Relaxed structures: Mg3W on amorphous SiO2

The learned potential PET-MAD made the oxide and the electrode by melting and quenching. DFT then relaxed the atoms toward forces of 0.1 eV/Å.

A periodic stack of oxide and electrode (Mg43O68Si34W14), relaxed in r2SCAN:
159
Lattice="10.5 0 0 0 10.5 0 0 0 26.3995" pbc="T T T"
O 5.114 10.235 0.037
O 1.87 5.793 0.243
Si 2.282 7.364 0.155
O 8.345 3.49 0.326
O 6.427 7.987 0.365
Si 4.986 8.719 0.61
O 8.804 9.183 0.564
Si 2.881 2.646 0.83
O 6.52 1.701 1.101
Si 7.744 8.196 1.285
O 1.753 8.308 1.357
Si 7.901 2.453 1.516
O 8.536 6.795 1.637
O 2.229 1.44 1.668
O 9.082 1.368 1.816
O 3.501 3.732 1.864
O 4.676 8.844 2.191
O 7.2 8.683 2.731
O 0.024 9.632 2.715
Si 1.509 8.937 2.845
O 7.538 3.254 2.905
Si 9.772 0.552 3.07
Si 8.694 6.475 3.202
Si 2.027 1.24 3.267
Si 5.72 9.023 3.422
Si 3.612 3.739 3.475
O 2.412 10.164 3.457
O 0.475 1.483 3.657
O 9.607 5.19 3.764
O 1.907 7.664 3.796
O 5.972 0.058 3.854
O 5.151 3.696 3.949
O 2.91 5.122 3.942
O 2.902 2.377 4.033
O 7.262 6.316 3.967
O 9.621 7.508 4.13
O 8.639 0.345 4.167
Si 6.67 3.297 4.273
O 5.156 8.166 4.641
Si 2.43 6.454 4.714
Si 7.192 0.369 4.906
Si 10.014 6.186 5.041
O 6.9 1.977 5.196
O 7.172 4.299 5.486
Si 7.266 5.939 5.562
O 1.032 5.992 5.56
O 3.414 6.775 5.94
O 8.821 6.141 6.179
O 7.184 9.97 6.178
Si 4.861 7.812 6.29
O 6.09 6.589 6.392
Mg 7.62 2.922 7.081
Mg 1.932 5.798 7.53
Mg 10.001 1.155 7.966
Mg 7.052 10.387 8.029
Mg 1.601 8.73 8.409
Mg 2.354 1.055 8.585
Mg 9.518 6.986 8.648
Mg 5.197 2.072 8.897
Mg 10.206 4.1 9.251
W 4.354 9.651 9.331
Mg 7.031 4.876 9.546
Mg 4.074 6.699 9.472
W 8.043 2.148 9.704
W 1.348 6.403 10.04
Mg 2.751 3.725 10.108
Mg 6.778 7.893 10.156
Mg 9.182 9.82 10.327
W 6.231 0.245 10.764
W 3.686 0.775 11.044
Mg 0.339 1.649 11.072
Mg 1.706 9.006 11.264
Mg 5.728 3.091 11.624
Mg 9.376 7.039 11.699
W 8.664 3.863 11.765
Mg 0.776 4.703 12.149
Mg 3.366 5.84 12.117
Mg 4.673 8.689 12.1
W 8.143 1.285 12.294
W 7.577 9.24 12.67
Mg 6.65 6.173 12.789
Mg 2.367 2.356 13.156
W 9.974 9.918 13.199
Mg 5.455 0.994 13.566
W 9.843 2.711 13.716
Mg 0.938 7.321 13.785
Mg 2.593 10.006 13.923
W 7.386 3.428 14.068
W 9.154 5.332 14.18
Mg 4.613 4.052 14.377
Mg 3.879 6.947 14.736
W 8.691 7.918 14.663
Mg 8.197 0.572 15.123
Mg 5.947 8.94 15.092
Mg 1.294 4.534 15.17
Mg 1.032 1.539 15.773
Mg 6.832 5.801 15.852
Mg 0.345 9.179 16.049
Mg 9.094 3.467 16.403
Mg 4.069 0.547 16.523
W 9.718 6.532 16.495
Mg 6.221 2.714 16.687
Mg 2.107 6.774 17.097
Mg 3.332 3.515 17.344
Mg 7.755 8.438 17.355
Mg 0.619 4.546 18.258
Mg 8.113 5.272 18.522
Mg 10.271 7.68 18.979
O 3.355 9.623 20.18
O 3.38 1.972 20.35
O 4.694 4.455 20.327
O 7.915 0.237 20.427
O 4.978 7.243 20.452
O 10.015 8.931 20.682
O 5.882 2.159 20.875
Si 4.54 8.752 20.92
Si 2.985 0.53 20.974
Si 4.482 2.985 21.025
O 5.657 9.943 20.992
O 1.37 0.455 21.119
Si 6.582 0.762 21.23
Si 4.936 5.796 21.253
Si 8.629 9.633 21.37
Si 0.445 9.835 21.778
O 7.591 8.631 22.111
O 6.279 5.444 22.17
O 3.679 5.816 22.298
O 4.01 8.481 22.439
O 9.595 10.44 22.444
O 3.708 0.518 22.456
O 3.983 3.276 22.561
O 7.186 0.986 22.734
O 1.202 8.919 22.847
Si 3.679 4.636 23.424
Si 4.118 9.761 23.424
Si 6.928 8.586 23.628
Si 6.338 5.613 23.822
O 5.693 9.662 23.895
O 6.224 7.205 23.977
O 8.503 2.888 24.113
Si 7.562 1.573 24.191
O 2.283 4.666 24.235
O 4.981 4.899 24.39
Si 1.454 9.128 24.439
O 8.271 8.702 24.514
O 2.944 9.803 24.564
O 7.652 5.171 24.674
O 6.139 1.805 24.921
O 0.183 9.87 25.129
O 8.388 0.635 25.218
Si 8.72 4.058 25.229
O 1.546 7.704 25.151
O 10.255 4.64 25.253
Si 9.093 9.721 25.459
Si 1.363 4.636 25.588
Si 5.482 1.313 26.317
O 4.092 2.119 26.326
O 1.698 3.243 26.322
O 3.863 7.731 26.38

A periodic stack of oxide and electrode (Mg43O68Si34W14), relaxed in r2SCAN:
159
Lattice="10.5 0 0 0 10.5 0 0 0 27.1312" pbc="T T T"
O 1.744 6.027 0.115
O 3.186 3.843 0.583
Si 7.252 8.168 0.83
O 5.837 8.927 0.772
O 8.432 9.256 1.018
O 0.089 7.855 1.136
Si 4.767 10.042 1.231
Si 0.987 6.548 1.453
Si 9.818 9.102 1.84
O 0.144 10.487 1.82
O 2.242 1.662 1.931
O 3.543 9.208 1.901
Si 3.017 3.109 2.044
O 0.086 5.313 2.019
O 5.505 0.657 2.133
O 7.193 7.081 2.064
Si 0.836 1.202 2.639
O 2.054 7.067 2.57
O 10.455 2.589 2.673
O 4.645 6.918 2.74
O 4.421 2.884 2.804
Si 3.372 7.926 2.87
O 2.1 4.04 3.004
Si 0.475 4.1 3.049
Si 6.112 7.356 3.235
Si 5.222 1.606 3.417
O 9.404 8.741 3.353
O 6.185 9 3.586
O 1.088 0.619 4.141
O 6.541 2.103 4.205
O 4.263 0.705 4.401
O 3.377 8.557 4.362
O 10.446 4.503 4.501
O 7.801 4.427 4.66
O 6.378 7.027 4.837
Si 9.387 8.344 4.906
O 9.257 6.757 5.033
Si 9.146 5.15 5.228
Si 6.5 8.651 5.163
Si 3.847 9.866 5.181
Si 7.092 3.115 5.407
O 0.217 8.982 5.555
O 8.018 9.026 5.602
Si 0.99 10.435 5.621
O 5.267 9.384 6.022
O 2.56 10.183 6.12
O 8.39 2.437 6.246
O 5.99 3.435 6.483
O 0.232 0.821 6.694
O 9.26 4.853 6.809
Mg 8.837 0.719 7.585
Si 8.979 3.417 7.617
Mg 5.542 10.196 7.995
Mg 0.917 1.935 8.181
Mg 6.168 2.927 8.344
Mg 2.653 9.983 9.05
Mg 7.879 8.5 9.214
Mg 0.258 8.169 9.292
Mg 8.52 5.477 9.585
W 9.173 2.6 9.796
Mg 0.806 4.512 9.938
Mg 5.661 6.238 10.012
W 7.126 0.639 10.069
W 4.539 1.216 10.172
Mg 3.764 4.008 10.412
W 9.792 0.221 10.465
Mg 5.189 8.982 10.648
W 1.961 1.84 10.709
Mg 2.652 7.23 10.805
Mg 6.586 3.285 11.283
W 1.546 9.881 11.632
Mg 10.137 7.204 11.887
Mg 9.301 4.206 12.113
Mg 7.793 9.056 12.056
W 5.842 0.733 12.456
W 8.558 1.301 12.466
Mg 2.007 4.57 12.735
Mg 7.117 6.006 12.749
W 3.413 1.847 12.792
W 0.486 2.06 12.821
W 3.804 9.671 12.95
Mg 4.274 6.694 13.074
W 10.196 9.949 13.409
Mg 1.624 7.746 13.863
Mg 4.816 3.896 13.977
Mg 7.557 3.13 14.337
Mg 6.015 8.498 14.269
W 1.979 0.104 14.502
Mg 8.891 7.512 14.603
Mg 10.385 4.604 14.775
Mg 7.72 0.115 14.918
W 2.187 2.626 14.923
Mg 4.725 0.86 15.191
Mg 10.114 1.572 15.531
Mg 2.839 5.512 15.585
Mg 6.41 5.753 15.706
Mg 3.533 8.568 15.947
Mg 0.273 9.073 16.271
Mg 4.242 3.274 17.105
Mg 2.403 0.743 17.191
Mg 6.807 8.476 17.213
Mg 7.39 2.973 17.319
Mg 9.363 6.11 17.341
Mg 1.021 3.691 17.552
Mg 8.683 0.227 18.02
Mg 1.692 6.944 18.166
Mg 4.686 6.295 18.34
Mg 5.633 0.61 18.547
O 0.554 3.181 19.575
O 5.216 0.9 20.679
O 2.746 2.193 20.66
O 8.805 4.322 20.678
O 6.302 5.733 20.715
O 0.69 0.541 20.803
Si 1.14 2.096 20.75
Si 10.412 4.172 20.802
O 0.443 8.274 20.898
Si 4.215 2.147 21.272
O 4.947 3.558 21.303
Si 7.819 5.44 21.341
O 0.543 5.608 21.267
O 8.716 6.776 21.488
Si 10.325 6.994 21.715
Si 0.595 9.697 21.714
O 0.445 3.047 21.891
Si 5.614 4.862 21.973
Si 5.244 0.229 22.222
O 4.538 9.285 22.359
O 9.72 9.742 22.609
O 4.205 1.417 22.738
O 7.111 4.718 22.666
O 1.918 9.578 22.654
O 6.64 0.331 23.023
O 4.529 5.459 22.988
O 10.488 7.391 23.311
Si 3.265 9.059 23.383
O 3.181 7.507 23.829
Si 9.565 8.648 23.832
O 8.109 7.973 24.056
O 0.369 1.599 24.202
Si 4.212 6.345 24.313
Si 6.77 0.467 24.658
O 5.618 7.048 24.737
O 3.594 9.92 24.699
O 8.252 1.031 25.035
Si 6.901 7.941 25.139
O 10.004 9.58 25.108
Si 9.855 0.723 25.199
O 5.483 1.321 25.174
O 6.516 9.504 25.298
O 2.786 1.759 25.462
Si 1.235 2.204 25.499
O 3.548 5.402 25.469
Si 4.005 0.714 25.578
O 1.367 3.805 25.794
O 0.156 1.392 26.499
Si 2.482 4.759 26.546
O 7.446 7.389 26.559
O 4.11 0.275 27.106

A periodic stack of oxide and electrode (Mg43O68Si34W14), relaxed in r2SCAN:
159
Lattice="10.5 0 0 0 10.5 0 0 0 27.3742" pbc="T T T"
Si 2.793 5.138 0.147
Si 1.576 9.412 0.128
O 0.476 1.908 0.33
Si 0.182 6.589 0.378
O 0.993 7.96 0.423
O 1.238 5.37 0.578
O 3.57 4.246 1.278
O 6.064 7.948 1.288
Si 3.599 2.614 1.412
O 9.538 6.71 1.494
O 1.515 10.292 1.482
Si 0.99 1.305 1.761
O 4.893 1.942 2.099
O 2.268 2.178 2.242
O 6.697 10.387 2.286
Si 6.538 8.769 2.605
O 10.299 1.29 2.867
Si 5.995 1.182 3.003
Si 9.148 6.989 3.023
O 7.97 8.122 3.108
O 6.976 2.379 3.532
O 8.595 5.541 3.536
O 5.315 8.624 3.674
O 0.006 7.247 3.892
O 10.245 3.453 4.265
O 5.406 0.576 4.382
Si 10.16 1.817 4.404
O 4.223 4.322 4.634
Si 9.26 4.648 4.685
O 3.086 10.041 4.699
Si 4.685 9.665 4.776
Si 7.362 2.56 5.105
O 0.909 1.174 5.184
O 8.706 1.568 5.184
O 1.998 5.761 5.176
Si 0.663 6.738 5.33
O 8.004 4.025 5.529
Si 2.376 0.651 5.694
O 3.367 1.961 5.719
Si 3.514 5.429 5.656
Si 4.417 3.155 5.798
O 9.962 5.622 5.795
O 5.964 2.638 5.97
O 4.295 6.755 6.055
O 0.856 7.899 6.33
O 5.07 9.178 6.257
O 3.814 4.278 6.927
O 2.233 0.056 7.16
Si 4.613 7.917 7.291
Mg 8.56 5.265 7.404
Mg 1.715 8.69 7.802
Mg 9.467 10.238 8.84
Mg 2.327 0.828 8.945
Mg 4.322 4.705 8.878
Mg 10.262 3.107 9.104
Mg 6.562 7.166 9.339
Mg 9.494 7.008 9.639
Mg 6.288 10.108 9.843
Mg 3.753 8.095 9.876
Mg 7.556 4.424 10.11
Mg 1.692 5.965 10.454
Mg 5.42 2.345 10.689
W 0.858 8.958 10.704
W 8.347 1.544 10.827
W 0.385 1.062 10.921
Mg 2.494 3.108 11.135
W 8.727 9.324 11.374
Mg 3.324 0.027 11.794
Mg 4.854 5.528 11.827
Mg 9.957 4.008 11.961
W 7.753 6.813 12.055
W 5.706 8.371 12.207
W 10.367 7.085 12.376
W 6.692 0.37 12.589
Mg 2.753 7.707 12.723
Mg 7.189 3.576 12.998
W 0.546 9.694 13.092
W 9.173 1.22 13.17
W 1.17 1.701 13.352
Mg 4.393 2.018 13.651
Mg 1.503 5.033 13.836
W 8.304 8.826 13.953
W 8.911 6.134 14.245
W 5.68 9.482 14.444
Mg 6.175 6.655 14.475
Mg 2.793 10.235 14.834
Mg 9.717 3.321 14.891
Mg 0.591 7.727 15.227
Mg 7.373 1.05 15.428
Mg 4.177 4.493 15.367
Mg 3.705 7.542 15.54
Mg 10.312 0.163 15.637
Mg 1.934 2.622 16
Mg 7.198 4.384 16.006
Mg 8.054 7.782 16.543
Mg 4.625 1.356 16.617
Mg 9.861 5.356 16.933
Mg 5.537 9.151 17.341
Mg 2.187 5.936 17.496
Mg 5.402 6.071 17.802
Mg 2.586 9.475 17.851
Mg 8.417 10.373 18.13
Mg 3.605 3.496 18.4
Mg 6.6 3.161 18.743
Mg 0.056 7.771 18.746
Mg 4.931 0.763 19.635
Si 9.401 0.773 20.366
O 6.351 2.163 20.404
O 10.112 2.304 20.423
O 0.35 7.488 20.961
O 0.1 10.217 20.953
O 0.79 4.679 21.166
O 5.621 0.081 21.547
O 8.301 0.817 21.648
Si 0.04 3.265 21.62
Si 6.781 1.341 21.698
Si 0.82 6.149 21.868
Si 0.122 8.908 21.871
O 2.293 6.542 22.446
O 9.266 3.761 22.541
O 9.175 8.736 22.533
O 3.973 8.636 22.552
O 0.978 2.404 22.654
Si 5.23 9.605 22.821
O 1.351 8.901 22.945
O 10.239 6.118 23.088
O 6.566 8.747 23.1
O 6.513 1.95 23.184
Si 2.653 7.946 23.207
Si 8.075 8.815 23.683
Si 9.664 4.753 23.772
O 4.865 0.122 24.039
Si 0.881 2.565 24.263
Si 5.666 1.482 24.484
O 0.438 4.102 24.549
O 8.254 10.155 24.565
O 8.27 7.573 24.654
O 8.431 5.021 24.778
O 2.92 7.673 24.782
O 2.263 2.115 24.931
O 10.267 1.678 25.022
O 4.735 2.705 24.953
Si 8.453 6.374 25.68
O 6.509 1.095 25.808
Si 3.395 2.798 25.838
Si 7.704 0.044 26.04
O 2.956 4.321 26.129
O 5.228 7.982 26.066
Si 3.636 7.841 26.232
O 9.92 6.421 26.346
O 0.678 10.146 26.377
Si 10.336 1.026 26.492
O 7.284 6.517 26.788
O 7.349 9.204 26.842
O 8.819 0.759 26.94
O 3.078 9.184 26.95
Si 6.466 7.89 27.101
O 3.434 6.582 27.229
O 3.545 2.032 27.261

A periodic stack of oxide and electrode (Mg43O68Si34W14), relaxed in r2SCAN:
159
Lattice="10.5 0 0 0 10.5 0 0 0 26.5352" pbc="T T T"
Si 1.931 1.878 0.007
O 3.886 8.265 0.108
Si 7.997 3.726 0.242
O 6.662 4.627 0.294
Si 5.147 5 0.716
O 0.604 2.43 0.764
O 8.711 8.415 0.933
O 3.18 1.856 1.005
O 7.774 2.324 1.032
O 9.284 4.393 0.961
O 1.324 4.842 1.502
O 5.094 6.404 1.504
Si 0.132 3.748 1.582
Si 4.016 7.602 1.6
O 4.621 3.882 1.744
O 5.567 1.423 2.026
Si 4.249 2.362 2.088
O 2.599 7.038 2.145
O 10.462 6.917 2.32
Si 9.562 8.255 2.295
Si 7.053 1.916 2.41
O 0.101 9.504 2.392
Si 1.345 6.112 2.52
O 4.528 8.707 2.643
O 7.91 0.762 3.192
O 10.4 3.442 3.175
O 1.626 0.878 3.381
O 6.922 3.214 3.431
O 8.572 8.35 3.55
O 3.713 2.33 3.612
Si 0.716 10.101 3.745
O 1.37 5.438 4.021
Si 5.091 8.67 4.161
O 6.224 7.536 4.298
Si 2.512 1.69 4.465
Si 0.632 4.058 4.505
O 5.645 10.169 4.454
O 8.445 5.994 4.638
O 1.557 9.045 4.604
O 10.047 0.125 4.742
Si 8.611 0.766 4.66
Si 7.807 7.506 4.72
Si 7.15 3.03 5.029
O 8.616 2.312 5.13
O 1.658 2.93 5.096
O 3.925 8.459 5.25
O 2.957 0.624 5.646
O 5.982 2.035 5.587
Si 6.068 0.411 5.812
O 10.142 4.332 5.788
Si 2.634 9.293 5.85
O 7.71 0.158 5.914
O 7.305 4.255 6.079
Si 8.75 5.274 6.106
O 8.007 8.085 6.176
O 5.328 10.46 7.142
Mg 3.659 1.094 7.655
Mg 8.651 7.287 7.765
Mg 8.346 0.674 7.883
Mg 10.46 3.276 7.909
Mg 6.911 3.919 8.152
Mg 2.184 8.53 8.374
Mg 5.593 9.311 8.76
Mg 1.585 5.582 9.248
Mg 0.527 0.746 9.655
Mg 4.358 5.857 9.786
W 5.75 1.817 9.865
W 8.575 2.507 9.959
W 3.268 2.902 9.972
W 9.17 5.01 9.961
Mg 10.19 7.889 10.076
Mg 7.093 6.943 10.272
Mg 3.289 10.389 10.52
Mg 8.207 10.203 10.733
W 0.648 3.461 10.781
W 6.174 3.97 10.96
W 3.221 4.241 12.065
Mg 0.692 6.031 12.141
Mg 3.07 7.679 12.113
Mg 5.7 9.502 12.146
W 4.575 1.747 12.244
W 1.906 1.65 12.272
W 9.767 1.658 12.273
W 7.207 2.08 12.353
W 8.679 4.376 12.363
Mg 0.601 9.507 12.377
Mg 5.554 6.275 12.589
Mg 8.571 7.392 12.765
W 0.578 3.53 13.47
W 3.259 10.336 13.47
Mg 8.372 10.285 13.948
Mg 5.717 3.847 13.963
Mg 5.712 0.823 14.611
Mg 2.625 5.409 14.585
Mg 0.725 0.745 14.84
Mg 3.1 2.457 14.775
Mg 8.532 2.775 14.805
Mg 9.967 5.753 14.828
Mg 4.589 7.928 14.826
Mg 1.661 8.224 14.843
Mg 7.151 6.367 15.289
Mg 9.476 8.552 15.944
Mg 0.54 3.545 16.427
Mg 3.51 10.179 16.413
Mg 6.703 9.223 16.603
Mg 4.787 4.577 16.839
Mg 9.174 0.867 17.334
Mg 7.883 4.066 17.54
Mg 5.974 1.594 17.566
Mg 2.509 6.434 17.678
Mg 9.97 6.347 17.931
Mg 2.017 1.43 18.261
O 3.675 4.949 18.459
Mg 0.992 9.034 18.802
O 2.603 2.654 19.798
Si 3.632 4.084 19.808
Si 6.762 4.066 19.989
O 5.118 3.693 20.324
O 7.821 2.835 20.542
O 0.011 3.288 20.694
O 2.497 4.718 20.864
Si 1.613 3.335 20.987
O 6.973 5.284 21.127
O 9.653 0.857 21.229
O 0.501 9.01 21.171
Si 9.201 2.442 21.271
O 9.083 6.871 21.306
Si 10.137 7.84 22.037
Si 7.845 6.151 22.138
Si 10.3 10.226 22.166
O 1.785 2.658 22.453
O 8.969 2.68 22.847
O 9.33 9.065 22.81
O 7.026 7.347 22.881
O 0.537 6.955 23.05
O 8.5 5.244 23.31
O 0.671 0.28 23.429
O 2.839 4.621 23.688
Si 1.722 3.471 23.86
Si 9.137 3.884 23.895
O 0.233 4.065 24.099
O 5.27 9.04 24.229
O 3.647 7.013 24.265
Si 6.639 8.092 24.257
Si 0.76 7.211 24.654
O 1.502 8.65 24.749
Si 3.092 5.642 24.893
Si 0.852 10.111 24.929
O 7.758 8.929 25.013
O 2.188 2.732 25.2
O 8.383 3.449 25.241
Si 4.565 7.932 25.215
O 1.615 6.088 25.433
O 5.977 7.07 25.369
O 9.822 7.332 25.378
O 9.94 9.98 25.692
O 1.792 0.396 25.947
Si 9.043 8.659 25.913
O 4.076 5.05 26.022

A periodic stack of oxide and electrode (Mg43O68Si34W14), relaxed in r2SCAN:
159
Lattice="10.5 0 0 0 10.5 0 0 0 26.894" pbc="T T T"
O 5.466 4.022 0.385
Si 0.5 5.753 0.393
O 7.212 9.647 0.41
O 0.982 1.467 0.572
O 4.254 7.97 0.639
Si 0.116 2.858 0.668
O 0.485 9.363 0.914
O 0.831 4.271 0.972
O 0.03 6.796 1.543
Si 5.341 4.912 1.725
O 3.844 5.566 1.677
O 9.479 2.703 1.819
O 6.554 6.033 1.895
Si 3.67 7.167 1.92
Si 0.689 8.195 2.03
Si 7.296 10.078 1.953
O 6.29 0.877 2.163
O 2.231 7.798 2.266
O 8.808 10.454 2.414
O 6.821 8.88 2.983
O 5.803 4.184 3.137
O 8.503 4.738 3.21
Si 9.261 3.339 3.292
O 4.557 7.345 3.262
O 4.498 9.871 3.281
Si 5.249 0.801 3.395
Si 7 5.365 3.363
O 0.011 8.755 3.406
Si 5.402 8.603 3.74
Si 9.803 10.191 3.676
O 4.039 1.793 3.816
O 0.495 0.816 3.869
O 0.234 3.428 4.024
O 8.384 2.325 4.223
O 6.184 0.731 4.743
O 6.905 6.245 4.661
Si 0.684 2.112 4.865
O 8.914 10.363 5.053
Si 3.568 1.529 5.37
O 5.458 8.555 5.396
Si 8.692 1.421 5.542
O 2.146 2.256 5.522
O 3.519 10.453 5.828
O 10.132 1.928 6.109
Si 6.043 1.188 6.287
O 4.746 2.182 6.342
Mg 6.732 7.106 6.312
Si 4.456 9.282 6.622
O 7.54 1.663 6.669
O 5.693 10.383 7.214
Mg 2.967 4.516 8.403
Mg 4.372 7.225 8.826
Mg 8.802 7.923 8.815
Mg 10.302 4.491 8.882
Mg 6.182 9.965 9.118
Mg 7.157 5.441 9.412
Mg 1.152 6.915 9.9
Mg 3.822 2.001 10.014
Mg 6.659 2.644 10.353
Mg 0.855 1.444 10.492
Mg 3.284 9.518 10.491
W 4.616 4.885 10.772
W 2.084 4.122 10.984
Mg 8.421 0 11.052
Mg 9.364 3.514 11.448
Mg 6.113 7.721 11.386
Mg 8.97 6.598 11.636
W 5.627 0.406 11.78
W 3.241 6.829 11.788
W 6.626 4.731 12.394
Mg 1.003 8.885 12.476
W 2.812 0.971 12.597
W 4.615 3.013 12.62
W 1.092 5.824 12.673
W 7.102 1.937 13.06
W 1.613 3.173 13.243
Mg 10.126 1.044 13.284
Mg 4.149 9.028 13.336
W 3.525 5.1 13.741
Mg 7.278 9.539 13.85
Mg 9.088 3.962 14.162
W 4.99 1.009 14.449
Mg 5.958 6.731 14.376
Mg 9.379 6.913 14.551
Mg 2.178 7.602 14.864
W 2.446 0.351 14.992
Mg 5.997 3.791 15.13
W 3.204 2.815 15.297
Mg 10.259 9.582 15.54
Mg 1.123 4.925 15.575
Mg 7.611 1.258 16.015
Mg 0.334 2.074 15.97
Mg 4.769 8.984 16.126
Mg 3.923 5.648 16.64
Mg 7.691 8.42 16.788
Mg 8.913 4.408 17.107
Mg 4.291 1.004 17.317
Mg 2.045 9.343 17.458
Mg 0.059 7.018 17.97
Mg 2.31 3.182 18.128
Mg 5.859 3.217 18.419
Mg 6.477 6.212 18.488
Mg 9.576 10.131 18.491
Mg 6.665 0.171 19.031
Mg 4.579 8.425 19.134
Si 10.25 4.413 19.49
O 6.779 4.556 19.552
O 1.001 3.175 19.803
O 0.564 5.936 19.808
O 9.172 4.157 20.719
O 1.77 0.658 20.903
Si 7.614 4.606 20.934
O 1.699 8.203 20.999
Si 9.192 0.362 21.126
Mg 6.837 8.159 21.108
Si 1.033 2.138 21.151
Si 1.117 6.663 21.216
O 7.777 6.178 21.371
O 10.012 1.768 21.501
O 2.291 5.64 21.736
Si 1.347 9.71 21.654
O 10.244 9.747 21.79
O 7.818 0.432 22.045
O 6.814 3.833 22.108
O 10.32 6.742 22.161
O 1.749 3.056 22.288
O 4.196 3.829 22.625
Si 8.744 6.882 22.562
O 8.053 8.292 22.583
Si 2.646 4.352 22.704
O 2.123 9.78 23.07
Si 5.673 3.331 23.155
O 5.948 1.722 23.322
Si 7.355 0.892 23.525
O 8.581 5.994 23.902
O 8.535 1.853 24.121
O 2.252 4.915 24.188
O 1.629 7.593 24.403
O 5.819 3.954 24.631
Si 2.039 9.178 24.565
O 7.226 10.233 24.659
Si 2.389 6.285 25.044
O 3.958 6.649 25.193
O 3.466 9.221 25.33
O 1.026 10.111 25.408
Si 8.525 6.301 25.484
O 5.905 8.246 25.507
Si 8.775 1.983 25.71
O 8.404 7.913 25.722
Si 7.253 9.063 25.787
Si 4.399 8.03 25.927
O 9.953 3.02 26.083
Si 6.542 3.982 26.074
O 7.375 5.367 26.121
O 9.898 5.792 26.136
O 7.404 2.616 26.312
O 9.311 0.568 26.372
O 1.877 6.199 26.573
Si 0.339 0.11 26.787

A periodic stack of oxide and electrode (Mg43O68Si34W14), relaxed in r2SCAN:
159
Lattice="10.5 0 0 0 10.5 0 0 0 25.1393" pbc="T T T"
Si 6.545 5.056 0.452
O 8.897 2.674 0.568
Si 3.753 6.041 0.59
O 5.312 9.734 0.706
Si 4.034 0.244 0.936
O 2.918 4.665 0.894
O 7.878 9.976 0.88
Si 0.248 7.238 1.024
O 0.613 5.661 1.116
O 5.25 5.744 1.069
O 9.128 7.294 1.079
O 2.738 9.859 1.31
O 0.845 2.952 1.377
O 3.235 7.268 1.466
O 7.709 4.99 1.578
Si 1.503 4.43 1.653
Si 9.863 2.396 1.831
O 9.713 0.807 2.245
O 4.211 1.327 2.152
Si 8.355 6.353 2.155
O 0.964 8.127 2.198
Si 2.546 8.523 2.183
Si 8.235 0.062 2.36
O 7.265 1.296 2.767
O 7.137 7.154 2.829
O 9.388 3.335 3.056
O 9.521 6.097 3.236
O 1.62 4.476 3.28
O 5.653 3.205 3.425
Si 4.435 2.082 3.574
O 3.305 8.838 3.6
O 7.982 9.47 3.551
Si 6.753 2.122 4.053
O 3.395 6.344 4.12
Si 7.272 8.098 4.136
O 3.05 2.53 4.274
Si 1.835 3.561 4.601
Si 4.08 7.793 4.593
O 5.429 1.254 4.693
Si 9.397 3.374 4.674
O 5.69 8.078 4.675
Si 9.614 6.331 4.831
O 7.989 2.568 5.016
O 0.429 2.823 5.024
O 8.4 7.407 5.147
O 0.682 6.741 5.155
Si 2.256 6.306 5.343
O 9.291 4.828 5.392
O 2.231 4.682 5.785
O 3.178 7.575 6.048
Mg 5.043 0.759 6.894
Mg 1.646 0.894 7.597
Mg 3.332 8.878 7.651
Mg 7.459 9.564 7.663
Mg 2.214 4.135 8.023
Mg 0.2 8.53 8.28
Mg 8.124 7.351 9.534
Mg 3.69 1.906 9.628
Mg 6.516 1.182 9.664
Mg 9.23 0.284 9.961
Mg 0.713 2.432 10.04
Mg 0.21 5.618 9.956
Mg 5.418 8.764 9.974
Mg 2.908 7.173 10.177
Mg 8.209 3.82 10.381
Mg 2.084 10.168 10.598
Mg 2.807 4.398 11.268
Mg 10.393 8.507 11.263
Mg 5.976 5.94 11.408
Mg 5.255 2.86 11.956
W 8.747 6.294 12.135
Mg 7.594 9.123 12.244
Mg 4.844 0.152 12.297
W 7.834 1.564 12.29
W 2.293 1.889 12.394
W 10.376 3.828 12.387
W 10.472 0.88 12.573
Mg 1.442 6.472 12.622
W 7.536 4.152 13.054
Mg 4.389 7.623 13.202
Mg 2.223 9.612 13.56
Mg 4.728 4.659 14.126
W 7.288 6.883 14.128
Mg 10.01 8.405 14.072
W 1.629 3.535 14.177
W 9.898 5.523 14.267
W 9.327 2.718 14.403
W 6.709 1.813 14.57
W 8.42 0.058 14.841
Mg 3.742 1.55 14.879
Mg 5.785 9.484 14.921
W 0.619 1.107 15.058
Mg 1.892 6.6 15.392
W 7.651 4.763 15.572
Mg 5.336 6.75 16.239
Mg 9.139 7.022 16.507
Mg 3.086 9.231 16.483
Mg 10.385 4.068 16.684
Mg 5.554 3.482 16.793
Mg 2.796 4.182 16.767
Mg 0.084 9.535 16.879
Mg 8.31 1.861 16.971
Mg 5.349 0.729 17.37
Mg 7.603 9.368 17.438
Mg 2.099 1.415 17.569
Mg 7.423 5.421 18.311
Mg 1.063 6.404 18.319
O 7.146 0.769 18.549
O 9.31 1.649 19.563
O 1.687 1.708 19.811
Si 6.979 8.298 19.802
Si 7.716 1.361 19.936
O 6.612 6.616 19.95
O 4.401 2.305 20.186
O 6.987 2.788 20.283
Si 0.135 1.879 20.444
O 1.308 5.771 20.351
O 5.858 9.167 20.822
Si 2.967 2.009 20.858
Si 5.576 3.076 21.012
O 0.022 3.41 21.035
O 5.317 4.669 21.051
O 8.087 8.472 21.139
O 7.596 0.544 21.341
Si 1.254 4.393 21.372
Si 6.261 5.934 21.394
O 2.534 3.427 21.545
O 0.147 0.74 21.567
Si 1.57 6.724 21.72
O 3.108 7.132 21.701
Si 7.091 9.565 21.844
O 3.202 0.833 21.933
O 7.646 5.366 22.026
O 0.694 8.014 22.072
O 5.557 6.98 22.409
O 5.491 2.526 22.543
O 1.223 5.406 22.66
Si 4.108 7.483 22.925
Si 0.185 0.479 23.146
Si 3.151 0.017 23.331
O 7.954 2.579 23.256
O 9.128 7.128 23.294
O 3.905 9.071 23.252
Si 8.376 5.744 23.423
Si 10.276 8.213 23.412
O 6.848 9.51 23.477
O 9.686 9.734 23.468
O 1.58 10.359 23.635
O 10.436 1.942 23.801
Si 6.448 2.506 23.834
O 9.397 4.557 23.897
Si 9.229 2.964 24.155
O 3.717 6.54 24.186
O 7.182 6.015 24.467
O 3.724 0.871 24.596
O 6.372 1.209 24.741
O 0.67 7.861 24.725
O 6.117 3.693 24.868
Si 6.643 10.15 24.973
